Relaxed structures: P-3m1 MgCl2(0001) on P42/mnm NiF2(100)

5 cells of MgCl2(0001) on 4 of NiF2(100), with [1-100] along [001]; the film is strained by +2.2% and −2.3% in the plane and +0.0% along its normal. The learned potential PET-MAD placed the film on the substrate, for up to three pairs of terminations. DFT then relaxed up to 6 Å on each side of the interface, with the rest of the substrate held and the rest of the film rigid, and the same atoms of each slab alone.

The interface (40 Cl, 64 F, 20 Mg and 32 Ni atoms), relaxed in r2SCAN+rVV10:
156
Lattice="-6.1155 0 0 -3.0578 -9.2369 0 0 0 56" pbc="T T F"
F -6.116 -7.576 7.537
F -3.059 -7.576 7.537
F -6.116 -2.957 7.537
F -3.059 -2.957 7.537
Ni -7.645 -6.989 8.513
Ni -4.587 -6.989 8.513
Ni -4.587 -2.37 8.513
Ni -1.53 -2.37 8.513
F -6.116 -5.92 9.364
F -3.059 -5.92 9.364
F -6.116 -1.302 9.364
F -3.059 -1.302 9.364
F -7.646 -8.293 9.954
F -4.588 -8.293 9.954
F -4.588 -3.675 9.954
F -1.53 -3.675 9.954
Ni -6.117 -9.235 10.835
Ni -3.059 -9.235 10.835
Ni -6.117 -4.617 10.835
Ni -3.059 -4.617 10.835
F -7.645 -5.542 11.72
F -4.587 -5.542 11.72
F -4.588 -0.923 11.72
F -1.53 -0.923 11.72
F -6.115 -7.843 12.229
F -3.057 -7.843 12.229
F -6.115 -3.224 12.229
F -3.058 -3.224 12.229
Ni -7.644 -6.928 13.122
Ni -4.587 -6.928 13.122
Ni -4.587 -2.309 13.122
Ni -1.529 -2.309 13.122
F -6.115 -6.017 14.033
F -3.058 -6.017 14.033
F -6.115 -1.398 14.033
F -3.058 -1.398 14.033
F -7.644 -8.326 14.52
F -4.587 -8.326 14.52
F -4.587 -3.707 14.52
F -1.529 -3.707 14.52
Ni -6.115 -4.618 15.431
Ni -3.058 -4.618 15.431
Ni -3.058 0 15.431
Ni 0 0 15.431
F -7.644 -5.529 16.342
F -4.587 -5.529 16.342
F -4.587 -0.911 16.342
F -1.529 -0.911 16.342
F -6.115 -7.839 16.83
F -3.058 -7.839 16.83
F -6.115 -3.22 16.83
F -3.058 -3.22 16.83
Ni -7.644 -6.928 17.741
Ni -4.587 -6.928 17.741
Ni -4.587 -2.309 17.741
Ni -1.529 -2.309 17.741
F -6.115 -6.017 18.652
F -3.058 -6.017 18.652
F -6.115 -1.398 18.652
F -3.058 -1.398 18.652
F -7.644 -8.326 19.139
F -4.587 -8.326 19.139
F -4.587 -3.707 19.139
F -1.529 -3.707 19.139
Ni -6.115 -4.618 20.05
Ni -3.058 -4.618 20.05
Ni -3.058 0 20.05
Ni 0 0 20.05
F -7.645 -5.547 20.936
F -4.586 -5.542 20.942
F -4.586 -0.925 20.939
F -1.529 -0.921 20.943
F -6.116 -7.856 21.473
F -3.057 -7.855 21.475
F -6.114 -3.238 21.477
F -3.058 -3.238 21.476
Ni -7.644 -6.915 22.366
Ni -4.587 -6.916 22.366
Ni -4.586 -2.296 22.367
Ni -1.529 -2.297 22.367
F -6.115 -5.956 23.227
F -3.058 -5.956 23.227
F -6.115 -1.339 23.226
F -3.057 -1.337 23.228
F -7.642 -8.232 23.842
F -4.588 -8.232 23.844
F -4.588 -3.611 23.847
F -1.525 -3.613 23.846
Ni -6.114 -4.643 24.681
Ni -3.057 -4.636 24.685
Ni -6.115 -0.018 24.679
Ni -3.057 -0.023 24.686
F -7.646 -5.375 25.589
F -4.583 -5.373 25.596
F -4.591 -0.76 25.59
F -1.524 -0.747 25.6
Cl -3.082 -7.438 28.174
Cl -6.151 -5.585 28.244
Cl -3.083 -3.726 28.176
Cl -6.148 -1.907 28.201
Cl -3.091 -0.016 28.22
Mg -7.16 -7.427 29.6
Mg -4.098 -5.584 29.563
Mg -7.154 -3.734 29.59
Mg -4.105 -1.886 29.566
Mg -1.036 -0.042 29.564
Cl -2.057 -1.886 30.94
Cl -5.095 -7.433 30.951
Cl -2.065 -5.579 30.953
Cl -5.096 -3.732 30.952
Cl -5.116 -0.042 30.95
Cl -7.24 -7.432 34.062
Cl -4.182 -5.585 34.062
Cl -7.24 -3.737 34.062
Cl -4.182 -1.89 34.062
Cl -1.124 -0.043 34.062
Mg -5.191 -7.432 35.427
Mg -2.134 -5.585 35.427
Mg -5.191 -3.738 35.427
Mg -2.134 -1.89 35.427
Mg -5.191 -0.043 35.427
Cl -3.144 -7.433 36.792
Cl -6.202 -5.585 36.792
Cl -3.144 -3.738 36.792
Cl -6.202 -1.891 36.792
Cl -3.144 -0.043 36.792
Cl -7.24 -7.432 39.905
Cl -4.182 -5.585 39.905
Cl -7.24 -3.737 39.905
Cl -4.182 -1.89 39.905
Cl -1.124 -0.043 39.905
Mg -5.191 -7.432 41.27
Mg -2.134 -5.585 41.27
Mg -5.191 -3.738 41.27
Mg -2.134 -1.89 41.27
Mg -5.191 -0.043 41.27
Cl -3.144 -7.433 42.635
Cl -6.202 -5.585 42.635
Cl -3.144 -3.738 42.635
Cl -6.202 -1.891 42.635
Cl -3.144 -0.043 42.635
Cl -7.169 -7.432 45.705
Cl -4.111 -5.585 45.705
Cl -7.169 -3.737 45.705
Cl -4.111 -1.89 45.705
Cl -1.053 -0.043 45.705
Mg -5.121 -7.432 47.07
Mg -2.064 -5.585 47.07
Mg -5.121 -3.737 47.07
Mg -2.064 -1.89 47.07
Mg -5.121 -0.042 47.07
Cl -3.072 -7.433 48.444
Cl -6.13 -5.586 48.444
Cl -3.072 -3.739 48.444
Cl -6.13 -1.891 48.444
Cl -3.072 -0.044 48.444

The strained slab of P-3m1 MgCl2(0001) alone (40 Cl and 20 Mg atoms), relaxed in r2SCAN+rVV10:
60
Lattice="-6.1155 0 0 -3.0578 -9.2369 0 0 0 33.6" pbc="T T F"
Cl -3.096 -7.436 6.669
Cl -6.153 -5.588 6.671
Cl -3.096 -3.741 6.67
Cl -6.153 -1.894 6.67
Cl -3.095 -0.045 6.671
Mg -7.165 -7.434 8.049
Mg -4.106 -5.587 8.046
Mg -7.164 -3.739 8.046
Mg -4.106 -1.891 8.047
Mg -1.049 -0.044 8.048
Cl -5.114 -7.436 9.415
Cl -2.056 -5.588 9.412
Cl -5.114 -3.741 9.413
Cl -2.056 -1.894 9.413
Cl -5.115 -0.047 9.414
Cl -7.238 -7.434 12.548
Cl -4.181 -5.587 12.548
Cl -7.238 -3.739 12.548
Cl -4.181 -1.892 12.548
Cl -1.123 -0.044 12.548
Mg -5.19 -7.434 13.914
Mg -2.132 -5.587 13.914
Mg -5.19 -3.739 13.914
Mg -2.132 -1.892 13.914
Mg -5.19 -0.045 13.914
Cl -3.142 -7.434 15.278
Cl -6.2 -5.587 15.278
Cl -3.142 -3.74 15.278
Cl -6.2 -1.892 15.278
Cl -3.142 -0.045 15.278
Cl -7.238 -7.434 18.391
Cl -4.181 -5.587 18.391
Cl -7.238 -3.739 18.391
Cl -4.181 -1.892 18.391
Cl -1.123 -0.044 18.391
Mg -5.19 -7.434 19.757
Mg -2.132 -5.587 19.757
Mg -5.19 -3.739 19.757
Mg -2.132 -1.892 19.757
Mg -5.19 -0.045 19.757
Cl -3.142 -7.434 21.121
Cl -6.2 -5.587 21.121
Cl -3.142 -3.74 21.121
Cl -6.2 -1.892 21.121
Cl -3.142 -0.045 21.121
Cl -7.167 -7.434 24.191
Cl -4.109 -5.587 24.191
Cl -7.167 -3.739 24.191
Cl -4.109 -1.892 24.191
Cl -1.052 -0.044 24.191
Mg -5.12 -7.434 25.557
Mg -2.062 -5.586 25.557
Mg -5.12 -3.739 25.557
Mg -2.062 -1.891 25.557
Mg -5.12 -0.044 25.557
Cl -3.071 -7.435 26.931
Cl -6.129 -5.588 26.931
Cl -3.071 -3.74 26.931
Cl -6.129 -1.893 26.931
Cl -3.071 -0.046 26.931
